Relaxed point defects in Sr3FeGaO6 (Cmcm)

Each is one defect in a periodic cell, named by the atoms that it adds and removes. Nearby atoms may have rearranged, and its site needn't be the most stable one. Unless it was free, the lattice is the bulk crystal's, which may come from another functional.

One interstitial O atom (Fe4Ga4O25Sr12), relaxed in r2SCAN+U with the lattice free:
45
Lattice="2.7367 10.1195 0.0113 -2.7142 10.1195 5.4603 2.7582 -10.1192 5.4818" pbc="T T T"
O -0.004 1.169 1.362
Ga 0 3.105 1.362
O 0.003 5.013 1.362
Sr 2.647 5.045 1.375
Sr 2.723 8.776 1.375
O 1.437 -3.32 2.679
O 1.412 3.204 2.767
O 1.467 6.831 2.822
O 1.293 13.333 2.816
Sr 0.016 5.045 4.003
Sr 2.752 -1.396 4.127
O 2.749 1.05 4.122
Sr 0.008 1.389 4.073
Fe 2.749 2.933 4.113
Ga 2.753 7.228 4.105
Sr 0.018 8.725 4.079
O 2.75 9.084 4.097
O 0.013 11.174 4.087
Fe 0.014 13.09 4.095
Sr 2.749 -5.074 4.203
O 1.3 -3.278 5.384
O 4.213 -3.301 5.392
O -1.266 13.329 5.378
O 1.33 13.436 5.414
O 4.088 3.209 5.451
O 1.328 3.423 5.527
O -1.285 6.801 5.525
O 1.329 6.812 5.527
Fe 2.767 -3.17 6.845
O 2.773 -1.195 6.846
O 0.039 1.103 6.833
Ga 0.031 2.965 6.835
Sr 2.856 5.048 6.842
Fe 0.024 7.095 6.833
Sr 2.783 8.755 6.843
O 0.013 9.02 6.83
Sr -0.003 11.49 6.825
Sr 2.794 1.339 6.853
O 1.336 6.815 8.14
O 1.459 13.528 8.149
O 1.311 -3.293 8.294
O 1.457 3.329 8.262
Sr 0.044 1.39 9.594
Ga 2.778 7.229 9.586
O 2.777 9.083 9.592
